Relaxed structures from a DFT study of N on Ge's site in Ge (Fd-3m)

They can include metastable forms and reference structures, such as a clean host or a free molecule. Learned potentials proposed many of the starting structures, and made any amorphous part.

A periodic cell (Ge255N, charge +1), relaxed in HSE06:
256
Lattice="-11.372 11.372 11.372 11.372 -11.372 11.372 11.372 11.372 -11.372" pbc="T T T"
Ge 8.538 8.539 -8.539
Ge 9.951 10.005 -7.161
Ge 7.161 12.795 -7.162
Ge 7.112 7.117 -7.113
Ge 12.796 7.105 -7.106
Ge 8.531 5.692 -5.692
Ge 14.22 5.684 -5.68
Ge 5.691 8.534 -5.691
Ge 11.377 8.563 -5.72
Ge 8.538 11.382 -5.696
Ge 5.719 14.22 -5.72
Ge 7.109 4.267 -4.266
Ge 12.793 4.265 -4.264
Ge 4.269 7.112 -4.269
Ge 9.951 7.129 -4.286
Ge 7.112 9.956 -4.273
Ge 4.286 12.795 -4.286
Ge 5.693 5.693 -2.85
Ge 11.372 5.698 -2.855
Ge 2.85 8.536 -2.85
Ge 2.855 14.215 -2.855
Ge 8.53 2.845 -2.843
Ge 14.213 2.841 -2.843
Ge 2.772 2.879 -2.772
Ge 8.531 8.534 -2.849
Ge 5.691 11.374 -2.849
Ge 7.108 1.424 -1.418
Ge 4.275 4.271 -1.428
Ge 9.952 4.27 -1.427
Ge 15.635 4.262 -1.419
Ge 1.427 7.118 -1.428
Ge 7.109 7.109 -1.424
Ge 12.793 7.107 -1.422
Ge 4.265 9.952 -1.424
Ge 9.95 9.95 -1.421
Ge 1.427 12.796 -1.427
Ge 7.107 12.793 -1.421
Ge 4.264 15.636 -1.422
Ge 1.418 18.478 -1.418
Ge 1.226 1.617 -1.226
Ge 8.53 0 0.002
Ge 14.213 0 -0.002
Ge 2.772 0.07 0.036
Ge 19.971 0.07 -0.036
N -0.001 2.843 0.001
Ge 5.684 2.843 0
Ge 11.371 2.843 0
Ge 17.059 2.843 0
Ge 2.772 5.616 -0.036
Ge 8.53 5.686 -0.002
Ge 14.213 5.686 0.002
Ge 0 8.528 0
Ge 5.652 8.495 -0.005
Ge 11.372 8.529 0
Ge 2.843 11.373 -0.002
Ge 8.516 11.359 0
Ge 0 14.215 0
Ge 5.686 14.215 0
Ge 2.843 17.056 0.002
Ge 0 19.902 0
Ge -1.227 1.616 1.227
Ge 1.226 4.07 1.227
Ge 7.109 -1.423 1.424
Ge 12.793 -1.422 1.422
Ge 18.533 -1.367 1.421
Ge 4.275 1.415 1.428
Ge 9.952 1.415 1.428
Ge 15.635 1.424 1.419
Ge 7.108 4.261 1.419
Ge 12.791 4.27 1.428
Ge 18.468 4.271 1.428
Ge -1.428 7.118 1.428
Ge 4.21 7.053 1.421
Ge 9.95 7.107 1.422
Ge 7.085 9.928 1.42
Ge 1.418 9.952 1.419
Ge -1.428 12.796 1.428
Ge 4.264 12.793 1.422
Ge 9.944 12.787 1.42
Ge 1.427 15.634 1.428
Ge -1.419 18.478 1.419
Ge 1.427 21.312 1.428
Ge 8.531 -2.849 2.849
Ge 14.22 -2.837 2.841
Ge 17.068 0.01 2.834
Ge 0.035 0.07 2.773
Ge 2.772 2.807 2.773
Ge 8.53 2.841 2.843
Ge 14.213 2.845 2.843
Ge -2.773 2.879 2.773
Ge -0.036 5.616 2.773
Ge 5.675 5.676 2.833
Ge 2.833 8.519 2.834
Ge 8.523 8.523 2.841
Ge -0.002 11.373 2.843
Ge 5.68 11.366 2.841
Ge 11.37 11.372 2.842
Ge 8.529 14.213 2.842
Ge 0.001 17.056 2.843
Ge 2.85 -2.851 2.851
Ge 5.693 -0.008 2.851
Ge 11.372 -0.013 2.856
Ge 11.371 5.698 2.856
Ge -2.851 8.537 2.851
Ge -2.856 14.215 2.856
Ge 2.855 14.215 2.856
Ge 4.21 4.263 4.211
Ge 1.42 7.053 4.211
Ge 7.112 -4.27 4.274
Ge 12.796 -4.263 4.263
Ge 4.269 -1.427 4.27
Ge 9.951 -1.444 4.287
Ge 15.645 -1.416 4.259
Ge 1.427 1.415 4.276
Ge 7.109 1.419 4.266
Ge 12.793 1.421 4.265
Ge -1.428 4.271 4.276
Ge 9.95 4.265 4.265
Ge 15.634 4.267 4.266
Ge -4.27 7.112 4.27
Ge 7.098 7.102 4.259
Ge 12.792 7.129 4.287
Ge 4.259 9.941 4.259
Ge 9.947 9.949 4.263
Ge -1.425 9.952 4.266
Ge -4.287 12.795 4.287
Ge 1.421 12.793 4.265
Ge 7.106 12.791 4.263
Ge -1.422 15.636 4.265
Ge 4.286 15.635 4.287
Ge 8.538 -5.696 5.697
Ge 14.222 -5.679 5.679
Ge 11.377 -2.877 5.72
Ge 5.691 -2.849 5.692
Ge 2.85 -0.008 5.694
Ge 8.531 -0.006 5.692
Ge 14.22 0.002 5.68
Ge 0 2.843 5.685
Ge 5.652 2.838 5.652
Ge 11.372 2.843 5.686
Ge -2.851 5.693 5.694
Ge 2.833 5.676 5.676
Ge 8.523 5.684 5.68
Ge 14.212 5.692 5.692
Ge -5.692 8.534 5.692
Ge -0.006 8.495 5.652
Ge 5.68 8.523 5.681
Ge 11.367 8.563 5.72
Ge -2.849 11.374 5.692
Ge 2.84 11.366 5.68
Ge 8.521 11.364 5.679
Ge -5.72 14.22 5.72
Ge 0 14.215 5.686
Ge 5.719 14.21 5.72
Ge 4.273 -4.27 7.113
Ge 1.424 -1.423 7.11
Ge 7.112 -1.431 7.113
Ge 12.796 -1.42 7.106
Ge -1.419 1.424 7.109
Ge 4.265 1.419 7.11
Ge 9.95 1.421 7.108
Ge -4.266 4.267 7.11
Ge 1.418 4.262 7.109
Ge 7.085 4.263 7.086
Ge 12.793 4.264 7.108
Ge -7.113 7.117 7.113
Ge -1.425 7.109 7.11
Ge 4.259 7.102 7.099
Ge 9.947 7.105 7.106
Ge 1.42 9.929 7.086
Ge 7.102 9.945 7.103
Ge -4.274 9.956 7.113
Ge -1.422 12.793 7.108
Ge 4.262 12.791 7.106
Ge 9.944 12.787 7.097
Ge 7.161 -7.109 7.162
Ge 9.951 -4.319 7.162
Ge -7.162 12.795 7.162
Ge 5.696 -5.696 8.539
Ge 8.538 -2.854 8.539
Ge 2.848 -2.849 8.531
Ge 0.001 0 8.531
Ge 5.691 -0.006 8.531
Ge 11.373 0.001 8.529
Ge -2.843 2.845 8.531
Ge 2.843 2.841 8.531
Ge 8.516 2.843 8.517
Ge -5.692 5.692 8.531
Ge -0.002 5.686 8.531
Ge 5.68 5.684 8.523
Ge 11.37 5.684 8.529
Ge -8.539 8.539 8.539
Ge -2.849 8.535 8.531
Ge 2.841 8.523 8.524
Ge 8.521 8.521 8.522
Ge -5.697 11.382 8.539
Ge -0.001 11.359 8.517
Ge 5.678 11.364 8.522
Ge 8.599 -8.565 8.6
Ge 11.408 -5.756 8.599
Ge 9.944 4.262 9.945
Ge 7.106 7.106 9.948
Ge 4.262 9.949 9.948
Ge 9.944 9.94 9.944
Ge 1.419 12.787 9.945
Ge 7.096 12.787 9.944
Ge 7.161 -4.319 9.952
Ge 4.286 -1.443 9.952
Ge 9.953 -1.42 9.953
Ge 1.427 1.415 9.953
Ge 7.107 1.421 9.95
Ge -1.428 4.27 9.953
Ge 4.264 4.265 9.951
Ge -4.287 7.129 9.952
Ge 1.421 7.107 9.951
Ge -7.162 10.005 9.952
Ge -1.422 9.95 9.95
Ge 10.145 -7.302 10.146
Ge 8.598 -5.756 11.409
Ge 5.719 -2.877 11.377
Ge 2.855 -0.013 11.372
Ge 8.529 0.001 11.374
Ge 0 2.843 11.372
Ge 5.686 2.843 11.372
Ge -2.856 5.698 11.372
Ge 2.855 5.698 11.372
Ge 8.529 5.684 11.37
Ge 0 8.529 11.372
Ge -5.72 8.563 11.377
Ge 5.719 8.563 11.367
Ge 4.262 -4.263 12.796
Ge 1.421 -1.422 12.794
Ge 7.106 -1.42 12.796
Ge 4.264 1.421 12.794
Ge -4.265 4.265 12.794
Ge 1.427 4.27 12.792
Ge 7.107 4.264 12.794
Ge -7.107 7.105 12.796
Ge -1.422 7.107 12.794
Ge 4.286 7.129 12.792
Ge 5.678 -5.678 14.223
Ge 2.84 -2.837 14.221
Ge 5.68 0.002 14.221
Ge 2.843 2.845 14.214
Ge -5.681 5.684 14.221
Ge 0.001 5.686 14.214
Ge 5.691 5.692 14.213
Ge 4.259 -1.416 15.646
Ge 1.418 1.424 15.635
Ge -1.419 4.262 15.636
Ge 4.265 4.267 15.635
Ge 2.833 0.01 17.069
Ge 0 2.843 17.06
Ge 1.42 -1.367 18.534
Ge 1.427 4.271 18.469
Ge -0.036 0.07 19.972

A periodic cell (Ge255N, net moment 1 μB), relaxed in HSE06:
256
Lattice="-11.372 11.372 11.372 11.372 -11.372 11.372 11.372 11.372 -11.372" pbc="T T T"
Ge 12.794 9.947 -9.946
Ge 8.53 8.527 -8.526
Ge 14.214 8.519 -8.519
Ge 7.11 7.105 -7.105
Ge 12.795 7.089 -7.089
Ge 9.949 9.948 -7.107
Ge 8.532 5.683 -5.682
Ge 14.216 5.656 -5.656
Ge 5.688 8.527 -5.685
Ge 11.372 8.525 -5.683
Ge 8.499 11.37 -5.716
Ge 7.116 4.259 -4.259
Ge 4.266 7.107 -4.265
Ge 9.955 7.099 -4.259
Ge 7.107 9.948 -4.265
Ge 9.931 12.792 -4.283
Ge 7.101 15.631 -4.273
Ge 12.798 4.215 -4.214
Ge 11.361 11.373 -2.853
Ge 8.541 2.835 -2.835
Ge 14.231 2.772 -2.772
Ge 5.69 5.683 -2.843
Ge 11.379 5.674 -2.835
Ge 2.844 8.53 -2.844
Ge 8.532 8.525 -2.843
Ge 5.685 11.371 -2.844
Ge 8.525 14.215 -2.848
Ge 5.685 17.055 -2.848
Ge 7.109 1.419 -1.419
Ge 18.478 1.425 -1.425
Ge 10 4.215 -1.416
Ge 4.265 4.265 -1.422
Ge 15.64 4.263 -1.425
Ge 1.42 7.108 -1.422
Ge 7.125 7.089 -1.419
Ge 12.796 7.105 -1.419
Ge 4.268 9.946 -1.421
Ge 9.95 9.95 -1.422
Ge 7.107 12.794 -1.422
Ge 4.264 15.637 -1.422
Ge 1.42 18.48 -1.422
Ge 12.986 1.229 -1.228
Ge 2.842 0 0
Ge 8.535 0 0
N 14.214 0 0
Ge 19.894 0 0
Ge 5.686 2.843 0.001
Ge 11.442 2.772 0.016
Ge 16.986 2.772 -0.016
Ge 2.842 5.686 0
Ge 8.558 5.656 0.002
Ge 14.214 5.68 0
Ge 5.696 8.519 0
Ge 11.372 8.529 0.001
Ge 2.842 11.372 0
Ge 8.528 11.372 0
Ge 5.696 14.225 0
Ge 2.842 17.058 0
Ge -0.001 19.902 0.001
Ge 12.986 -1.228 1.229
Ge 15.443 1.229 1.228
Ge 7.109 -1.419 1.419
Ge 18.477 -1.425 1.425
Ge 4.263 1.426 1.426
Ge 9.951 1.425 1.425
Ge 21.319 1.419 1.419
Ge 18.429 4.215 1.416
Ge 1.42 4.265 1.422
Ge 7.108 4.265 1.424
Ge 12.789 4.263 1.425
Ge 4.264 7.108 1.422
Ge 9.95 7.107 1.424
Ge 15.633 7.105 1.419
Ge 1.417 9.947 1.421
Ge 7.107 9.95 1.422
Ge 12.789 9.952 1.426
Ge -1.422 12.794 1.422
Ge 4.268 12.798 1.421
Ge 1.42 15.637 1.422
Ge -1.423 18.48 1.424
Ge 8.541 -2.835 2.835
Ge 14.23 -2.772 2.772
Ge -0.001 -0.001 2.842
Ge 5.686 0.001 2.842
Ge 11.442 0.016 2.772
Ge 16.986 -0.016 2.772
Ge 8.527 2.846 2.846
Ge 14.198 2.772 2.772
Ge 19.888 2.835 2.835
Ge -0.005 5.683 2.842
Ge 5.685 5.69 2.848
Ge 11.369 5.687 2.846
Ge 17.05 5.674 2.835
Ge 2.841 8.53 2.844
Ge 8.525 8.53 2.848
Ge 0 11.371 2.844
Ge 5.685 11.373 2.844
Ge -2.84 14.215 2.848
Ge 2.843 14.215 2.844
Ge 0 17.055 2.848
Ge 2.843 2.853 2.853
Ge 11.361 11.372 2.853
Ge 12.798 -4.214 4.215
Ge 10 -1.416 4.215
Ge 18.429 1.416 4.215
Ge 15.63 4.215 4.214
Ge 7.115 -4.259 4.259
Ge 4.265 -1.422 4.264
Ge 15.639 -1.425 4.263
Ge 1.42 1.422 4.264
Ge 7.108 1.424 4.265
Ge 12.789 1.425 4.263
Ge -1.431 4.259 4.259
Ge 4.262 4.283 4.283
Ge 9.947 4.268 4.267
Ge 1.419 7.108 4.265
Ge 7.101 7.113 4.273
Ge 12.791 7.107 4.265
Ge -1.422 9.948 4.265
Ge 4.261 9.953 4.267
Ge 9.931 9.953 4.283
Ge -4.247 12.791 4.283
Ge 1.424 12.791 4.267
Ge 7.107 12.796 4.265
Ge -1.417 15.631 4.273
Ge 4.266 15.637 4.265
Ge 8.532 -5.682 5.682
Ge 14.217 -5.656 5.656
Ge 5.69 -2.842 5.682
Ge 11.379 -2.835 5.674
Ge 2.842 0 5.686
Ge 8.558 0.002 5.656
Ge 14.214 0 5.679
Ge -0.005 2.843 5.682
Ge 5.685 2.848 5.689
Ge 11.369 2.846 5.687
Ge 17.05 2.835 5.674
Ge -2.847 5.683 5.682
Ge 2.84 5.716 5.716
Ge 8.525 5.69 5.69
Ge 14.212 5.656 5.656
Ge -0.003 8.527 5.685
Ge 5.678 8.537 5.698
Ge 11.367 8.53 5.689
Ge -2.814 11.37 5.716
Ge 2.842 11.372 5.693
Ge 8.498 11.374 5.716
Ge -5.682 14.215 5.689
Ge 0.007 14.207 5.698
Ge 5.688 14.218 5.685
Ge 7.11 -7.104 7.105
Ge 12.795 -7.089 7.089
Ge 4.266 -4.265 7.107
Ge 9.955 -4.259 7.099
Ge 1.421 -1.422 7.107
Ge 7.126 -1.419 7.089
Ge 12.796 -1.419 7.105
Ge 4.264 1.423 7.107
Ge 9.95 1.424 7.107
Ge 15.633 1.419 7.105
Ge 1.419 4.266 7.107
Ge 7.101 4.273 7.113
Ge 12.791 4.265 7.107
Ge -1.425 7.105 7.105
Ge 9.941 7.113 7.113
Ge 15.634 7.089 7.089
Ge -4.264 9.948 7.107
Ge 1.417 9.947 7.109
Ge -7.107 12.794 7.107
Ge 4.268 12.797 7.109
Ge 4.258 7.158 7.158
Ge 7.057 9.956 7.158
Ge -1.372 12.788 7.157
Ge 8.53 -8.526 8.526
Ge 14.214 -8.519 8.519
Ge 5.688 -5.685 8.526
Ge 11.372 -5.682 8.524
Ge 2.844 -2.843 8.529
Ge 8.532 -2.842 8.524
Ge 5.696 0 8.519
Ge 11.372 0.001 8.528
Ge 2.841 2.844 8.529
Ge 8.525 2.848 8.529
Ge 14.213 2.843 8.528
Ge -0.003 5.685 8.526
Ge 5.678 5.699 8.537
Ge 11.367 5.69 8.529
Ge -2.845 8.527 8.526
Ge 8.516 8.537 8.537
Ge 14.215 8.519 8.519
Ge -5.686 11.371 8.529
Ge 2.826 8.6 8.6
Ge 0.07 11.356 8.6
Ge 5.614 11.388 8.6
Ge 12.794 -9.946 9.946
Ge 9.949 -7.107 9.948
Ge 7.107 -4.265 9.948
Ge 4.268 -1.42 9.946
Ge 9.95 -1.422 9.95
Ge 1.417 1.421 9.946
Ge 7.107 1.423 9.95
Ge -1.422 4.266 9.948
Ge -4.264 7.107 9.948
Ge 1.417 7.109 9.947
Ge -7.109 9.946 9.946
Ge -1.421 9.947 9.947
Ge 12.789 1.426 9.951
Ge 4.261 4.267 9.953
Ge 9.931 4.283 9.953
Ge 7.057 7.158 9.956
Ge 9.947 9.953 9.953
Ge 4.07 10.144 10.144
Ge 11.371 -8.529 11.371
Ge 8.499 -5.716 11.37
Ge 11.361 -2.853 11.372
Ge 5.685 -2.843 11.371
Ge 2.842 0 11.372
Ge 8.528 0 11.372
Ge 0 2.844 11.371
Ge 5.685 2.844 11.373
Ge 11.361 2.853 11.372
Ge -2.814 5.716 11.37
Ge 2.842 5.693 11.372
Ge 8.498 5.716 11.374
Ge -5.686 8.53 11.371
Ge 0.07 8.6 11.356
Ge 5.614 8.6 11.388
Ge 9.931 -4.283 12.791
Ge 7.107 -1.422 12.794
Ge -1.422 1.423 12.794
Ge 4.268 1.421 12.798
Ge -4.247 4.283 12.791
Ge 1.424 4.267 12.791
Ge 7.107 4.266 12.796
Ge -7.107 7.108 12.794
Ge 4.268 7.109 12.797
Ge -1.372 7.158 12.788
Ge 2.841 -2.843 14.214
Ge 8.525 -2.847 14.214
Ge 5.695 0.001 14.225
Ge -2.84 2.848 14.214
Ge 2.843 2.844 14.214
Ge -5.682 5.69 14.214
Ge 0.007 5.698 14.207
Ge 5.688 5.685 14.218
Ge 7.101 -4.273 15.631
Ge 4.264 -1.422 15.636
Ge 1.42 1.423 15.636
Ge -1.417 4.273 15.631
Ge 4.266 4.266 15.637
Ge 5.685 -2.847 17.054
Ge 2.842 0 17.058
Ge 0 2.848 17.054
Ge 1.42 -1.422 18.479
Ge -1.423 1.424 18.479
Ge -0.001 0.001 19.901

A periodic cell (Ge255N, charge -1), relaxed in HSE06:
256
Lattice="-11.372 11.372 11.372 11.372 -11.372 11.372 11.372 11.372 -11.372" pbc="T T T"
Ge 8.545 8.554 -8.519
Ge 7.118 7.124 -7.112
Ge 12.793 7.12 -7.107
Ge 10 9.997 -7.142
Ge 7.106 12.796 -7.106
Ge 8.531 5.696 -5.687
Ge 14.213 5.695 -5.682
Ge 5.735 8.581 -5.684
Ge 11.376 8.557 -5.691
Ge 8.652 11.504 -5.712
Ge 5.692 14.225 -5.677
Ge 7.109 4.273 -4.265
Ge 12.801 4.269 -4.256
Ge 4.294 7.14 -4.265
Ge 9.96 7.123 -4.275
Ge 7.195 10.038 -4.283
Ge 4.267 12.796 -4.266
Ge 8.543 8.555 -2.858
Ge 5.702 11.381 -2.851
Ge 2.841 2.848 -2.835
Ge 14.231 2.849 -2.825
Ge 5.689 5.697 -2.84
Ge 11.372 5.696 -2.845
Ge 2.845 8.528 -2.835
Ge 5.656 17.076 -2.826
Ge 9.969 10.038 -1.51
Ge 1.421 1.423 -1.41
Ge 12.795 1.426 -1.419
Ge 18.49 1.417 -1.406
Ge 4.266 4.271 -1.414
Ge 9.951 4.273 -1.424
Ge 15.666 4.265 -1.39
Ge 1.426 7.098 -1.406
Ge 7.116 7.128 -1.431
Ge 12.798 7.124 -1.432
Ge 4.275 9.955 -1.429
Ge 1.417 12.792 -1.419
Ge 7.108 12.804 -1.422
Ge 4.25 15.635 -1.415
Ge 8.532 0.009 0.001
Ge 19.916 0.011 0.024
Ge 0.004 2.839 0.027
Ge 5.696 2.839 -0.011
Ge 11.371 2.849 0
Ge 2.833 5.671 0.024
Ge 8.526 5.697 -0.004
Ge 14.217 5.695 -0.002
Ge 5.685 8.531 0
Ge 11.369 8.581 -0.049
Ge 2.845 11.371 -0.003
Ge 8.536 11.381 -0.017
Ge 5.684 14.22 0.002
Ge 2.834 17.056 0.001
Ge 17.107 2.846 0.051
Ge -0.002 8.481 0.051
Ge 7.118 -1.422 1.42
Ge 12.794 -1.419 1.423
Ge 18.482 -1.419 1.423
Ge 4.283 1.411 1.403
Ge 9.948 1.431 1.426
Ge 15.64 1.422 1.423
Ge 7.1 4.271 1.42
Ge 12.794 4.272 1.419
Ge 4.263 7.105 1.423
Ge 9.951 7.14 1.391
Ge 1.422 9.947 1.423
Ge 7.114 9.955 1.411
Ge 4.263 12.794 1.423
Ge 1.413 15.639 1.426
Ge 7.1 15.635 1.435
Ge 4.265 18.469 1.42
Ge 1.433 21.305 1.403
Ge -1.372 1.388 1.467
Ge 1.455 4.215 1.467
Ge -1.403 7.02 1.508
Ge 5.694 -0.011 2.832
Ge 11.369 0.002 2.844
Ge 17.058 0.002 2.844
Ge 8.521 2.848 2.845
Ge 14.215 2.845 2.842
Ge 11.367 5.704 2.826
Ge 2.842 8.529 2.844
Ge 8.52 8.528 2.841
Ge -0.002 11.373 2.842
Ge 5.689 11.371 2.841
Ge 2.842 14.219 2.844
Ge -0.005 17.067 2.845
Ge 8.532 -2.841 2.851
Ge 0.125 0.021 2.863
Ge 2.823 2.718 2.863
Ge 5.661 5.671 2.853
Ge -2.836 8.513 2.851
Ge 5.684 17.056 2.851
Ge -2.72 2.817 2.973
Ge 0.026 5.563 2.973
Ge 4.219 4.215 4.23
Ge 12.795 -4.262 4.268
Ge 4.282 -1.439 4.253
Ge 9.948 -1.417 4.273
Ge 15.641 -1.419 4.264
Ge 7.096 1.423 4.265
Ge 12.792 1.421 4.264
Ge 9.946 4.274 4.257
Ge 15.639 4.264 4.266
Ge -4.264 7.108 4.274
Ge 1.419 7.11 4.266
Ge 7.092 7.098 4.26
Ge 12.789 7.11 4.262
Ge -1.42 9.948 4.266
Ge 4.263 9.947 4.264
Ge 9.943 9.949 4.263
Ge 1.422 12.795 4.264
Ge 7.105 12.792 4.268
Ge -1.431 15.641 4.257
Ge 4.26 15.639 4.273
Ge 1.271 1.572 4.414
Ge -1.307 4.15 4.622
Ge 2.822 0.021 5.56
Ge 14.231 -5.668 5.691
Ge 5.696 -2.853 5.682
Ge 11.371 -2.842 5.691
Ge 8.521 0.003 5.69
Ge 14.215 0 5.687
Ge 5.659 2.839 5.681
Ge 11.366 2.84 5.682
Ge 2.712 5.563 5.66
Ge -2.86 5.704 5.73
Ge 8.519 5.685 5.685
Ge 14.211 5.685 5.681
Ge -5.689 8.532 5.69
Ge -0.009 8.524 5.695
Ge 5.635 8.481 5.688
Ge 11.366 8.53 5.686
Ge -2.841 11.376 5.682
Ge 2.844 11.372 5.687
Ge 8.511 11.356 5.691
Ge -5.687 14.221 5.687
Ge 0.003 14.221 5.682
Ge 5.685 14.216 5.691
N -0.512 3.356 6.198
Ge -1.307 1.78 6.992
Ge 1.063 4.15 6.993
Ge 7.109 -7.107 7.115
Ge 12.801 -7.098 7.111
Ge 4.266 -4.256 7.113
Ge 9.951 -4.266 7.115
Ge 1.455 -1.375 7.057
Ge 7.1 -1.423 7.113
Ge 12.794 -1.423 7.114
Ge 4.219 1.388 7.057
Ge 9.946 1.415 7.116
Ge -4.294 4.295 7.137
Ge 7.092 4.255 7.097
Ge 12.79 4.259 7.101
Ge 4.178 7.02 7.089
Ge -1.452 7.137 7.137
Ge 9.942 7.106 7.107
Ge 15.622 7.115 7.105
Ge 1.419 9.948 7.106
Ge 7.075 9.921 7.107
Ge -4.272 9.965 7.105
Ge 12.785 9.955 7.109
Ge -1.415 12.797 7.101
Ge 4.266 12.793 7.114
Ge 9.941 12.787 7.111
Ge 0.026 0.132 8.405
Ge 2.712 2.817 8.405
Ge 8.531 -8.529 8.539
Ge 5.689 -5.682 8.539
Ge 11.372 -5.687 8.539
Ge 2.832 -2.818 8.513
Ge 8.526 -2.846 8.539
Ge 5.661 0.011 8.513
Ge 11.367 -0.016 8.547
Ge 8.519 2.843 8.527
Ge 14.211 2.839 8.527
Ge -2.86 2.888 8.546
Ge -0.045 5.704 8.546
Ge 5.661 5.672 8.514
Ge 11.368 5.678 8.521
Ge 2.834 8.513 8.521
Ge 8.519 8.526 8.532
Ge 14.206 8.531 8.526
Ge -2.861 8.559 8.546
Ge -5.688 11.381 8.526
Ge 0.004 11.376 8.527
Ge 5.687 11.371 8.537
Ge -2.835 14.219 8.521
Ge 4.263 -1.419 9.947
Ge 7.092 1.417 9.94
Ge 4.178 4.247 9.862
Ge 9.943 4.265 9.948
Ge 1.411 7.108 9.95
Ge 7.088 7.099 9.942
Ge 12.787 7.098 9.94
Ge 4.26 9.94 9.943
Ge -7.107 9.95 9.94
Ge -4.255 12.8 9.94
Ge 9.961 -7.117 9.965
Ge 7.116 -4.273 9.97
Ge 9.951 -1.451 9.982
Ge 1.419 1.424 9.952
Ge -1.452 4.295 9.979
Ge -4.274 7.118 9.96
Ge 9.945 9.949 9.958
Ge -1.42 9.965 9.957
Ge 5.635 2.846 11.323
Ge 8.543 -5.7 11.397
Ge 5.685 -2.842 11.373
Ge 2.842 0.002 11.371
Ge 8.52 -0.001 11.37
Ge 11.366 2.844 11.372
Ge -0.009 2.853 11.366
Ge -2.861 5.704 11.401
Ge 2.834 5.679 11.355
Ge 8.519 5.69 11.368
Ge -5.691 8.535 11.377
Ge -0.004 8.532 11.374
Ge 5.685 8.53 11.372
Ge 11.376 8.519 11.361
Ge -8.518 11.361 11.364
Ge 2.844 11.371 11.369
Ge 4.275 -4.271 12.797
Ge 1.422 -1.419 12.789
Ge 7.114 -1.431 12.797
Ge -1.42 1.424 12.79
Ge 4.263 1.422 12.789
Ge 9.943 1.421 12.791
Ge 1.419 4.264 12.79
Ge 7.075 4.265 12.763
Ge -1.42 7.115 12.807
Ge 4.26 7.101 12.783
Ge 9.945 7.116 12.792
Ge 7.195 -7.125 12.88
Ge 5.702 -5.693 14.223
Ge 2.845 -2.845 14.213
Ge -0.002 0 14.215
Ge 5.689 -0.001 14.213
Ge -2.841 2.839 14.218
Ge 2.843 2.845 14.215
Ge 8.511 2.849 14.198
Ge 0.004 5.685 14.218
Ge 5.687 5.695 14.213
Ge -8.518 8.521 14.204
Ge 2.844 8.527 14.213
Ge 4.263 -1.419 15.636
Ge 1.422 1.421 15.637
Ge 7.105 1.426 15.634
Ge -1.415 4.259 15.639
Ge 4.266 4.272 15.635
Ge -4.255 7.098 15.642
Ge 2.842 0.002 17.061
Ge 0.003 2.84 17.064
Ge -2.835 5.679 17.062
Ge 4.26 1.431 18.481
Ge -0.005 0.003 19.909
